Relaxed surfaces of Lu2Si2O7 (C2/m)

Miller indices refer to the conventional cell with roughly a = 6.8 Å, b = 8.8 Å, c = 4.7 Å, beta = 102.0°. A slab's termination, or an adsorbate's site, needn't be the most stable one. Unless it was free, the lattice is the bulk crystal's, which may come from another functional.

A (110) slab (4 Lu, 14 O and 4 Si atoms), relaxed in r2SCAN:
22
Lattice="4.7266 0 0 0.7073 5.5148 0 0 0 24.6346" pbc="T T F"
O 2.271 1.836 7.554
O 4.515 5.031 7.813
Lu 0.76 3.177 8.178
Si 3.119 0.814 8.476
O 4.256 1.792 9.21
O 2.157 0.295 9.721
O 1.462 3.548 10.129
Si 2.351 4.735 10.828
Lu 4.776 2.154 11.317
O 3.599 4.045 11.604
O 0.717 0.109 11.836
O 3.302 1.446 12.798
O 1.128 3.024 13.031
Lu 4.677 4.916 13.318
Si 2.376 2.335 13.807
O 3.264 3.521 14.505
O 1.862 1.26 14.913
O 5.197 5.277 15.425
Si 0.9 0.741 16.159
Lu 3.967 3.892 16.457
O 4.938 2.039 16.821
O 2.455 5.233 17.081

A (20-1) slab (16 Lu, 56 O and 16 Si atoms), relaxed in r2SCAN with the first 34 atoms held:
88
Lattice="6.824 0 0 -2.2216 13.466 0 0 0 27.2467" pbc="T T F"
O 4.575 1.908 11.961
Si 3.339 2.957 12.037
O 3.464 8.641 11.961
Si 2.228 9.69 12.037
Lu -0.084 2.3 12.122
Lu 3.43 6.441 12.122
Lu -1.195 9.033 12.122
Lu 2.319 13.174 12.122
Si 0.007 5.784 12.208
Si -1.104 12.517 12.208
O 6.706 0.1 12.284
O 5.595 6.833 12.284
O -0.364 4.344 12.881
O 1.368 6.385 12.881
O -1.474 11.077 12.881
O 0.257 13.118 12.881
O 3.065 3.19 13.623
O 1.954 9.923 13.623
O -0.33 2.035 14.365
O 3.651 6.728 14.365
O -1.441 8.768 14.365
O 2.54 13.461 14.365
Si 6.123 0.595 15.038
O -0.576 6.279 14.963
Si 5.012 7.328 15.038
O -1.687 13.012 14.963
Lu -0.61 4.079 15.124
Lu 1.589 6.671 15.124
Lu -1.721 10.812 15.124
Lu 0.479 13.404 15.124
Si 2.791 3.422 15.21
Si 1.68 10.155 15.21
O 1.555 4.471 15.286
O 0.444 11.204 15.286
O 5.324 0.445 7.812
O 1.83 0.17 8.549
O 5.826 4.975 8.515
O 0.742 7.006 8.557
O 0.604 11.122 8.621
O 4.753 11.48 8.556
O 1.699 4.418 8.674
Lu 2.741 11.969 8.748
O 3.874 2.508 9.001
Si 0.452 5.481 9.011
Si -0.68 12.126 9.024
Si 5.059 1.343 9.11
Lu 1.641 2.122 9.132
O 2.754 9.287 9.074
Lu 3.894 4.659 9.165
Lu 0.593 8.985 9.169
O 6.395 2.045 9.823
Si 3.813 8.377 9.782
O 3.564 6.81 9.932
O 5.323 8.839 9.94
O 4.521 0.109 10.079
O 0.416 5.463 10.677
O -0.694 12.119 10.684
O 1.973 2.415 11.315
O 3.709 4.41 11.35
O 2.58 11.096 11.343
O 0.888 9.024 11.357
O 2.439 2.017 15.904
O 4.132 4.088 15.89
O 1.31 8.702 15.897
O 3.046 10.697 15.931
O 5.714 0.993 16.562
O 4.604 7.649 16.57
O 0.498 13.003 17.168
O -0.303 4.273 17.306
O 1.456 6.302 17.315
O -1.376 11.067 17.424
Si 1.206 4.735 17.465
Lu 4.426 4.128 18.078
Lu 1.125 8.454 18.082
Lu 3.378 10.99 18.114
Si -0.04 11.769 18.136
Si 5.699 0.986 18.222
O 2.265 3.825 18.173
Si 4.568 7.631 18.235
O 1.145 10.605 18.246
Lu 2.278 1.144 18.499
O 4.416 1.99 18.626
O 3.321 8.695 18.573
O 0.266 1.632 18.691
O 4.277 6.106 18.689
O -0.806 8.138 18.732
O 3.19 12.943 18.698
O -0.305 12.668 19.434

A (111) slab (8 Lu, 28 O and 8 Si atoms), relaxed in r2SCAN:
44
Lattice="5.5599 0 0 0.851 7.6951 0 0 0 27.4897" pbc="T T F"
O 4.08 1.12 7.883
O 3.102 4.7 8.135
Lu 4.66 3.358 8.475
O 1.776 7.014 8.632
Si 5.208 0.389 8.836
O 0.552 4.699 8.93
Si 1.996 5.359 9.087
O 0.541 1.727 9.168
Lu 2.479 1.005 9.523
O 5.084 7.402 9.941
O 3.645 2.682 10.264
O 2.523 5.348 10.657
O 1.977 0.346 11.53
Lu 4.332 6.299 11.607
Si 4.286 2.872 11.758
O 5.178 4.237 11.817
O 5.225 1.6 12.073
Si 0.693 0.424 12.543
Lu 1.606 4.688 12.642
O 6.255 6.723 12.577
O 3.074 2.991 12.829
O 3.214 5.957 13.447
O 1.143 0.851 14.043
O 1.284 3.817 14.66
Lu 2.752 2.12 14.847
O 3.663 0.085 14.913
Si 3.664 6.384 14.947
O 4.692 5.209 15.417
O 4.739 2.572 15.673
Si 5.631 3.936 15.731
Lu 5.586 0.509 15.883
O 2.38 6.462 15.959
O 1.834 1.46 16.833
O 0.712 4.127 17.225
O 5.685 7.102 17.549
Lu 1.878 5.803 17.966
O 3.816 5.081 18.322
Si 2.362 1.45 18.402
O 3.805 2.109 18.56
Si 4.709 6.419 18.654
O 3.433 7.489 18.857
Lu 5.257 3.45 19.015
O 1.255 2.109 19.355
O 5.837 5.689 19.607
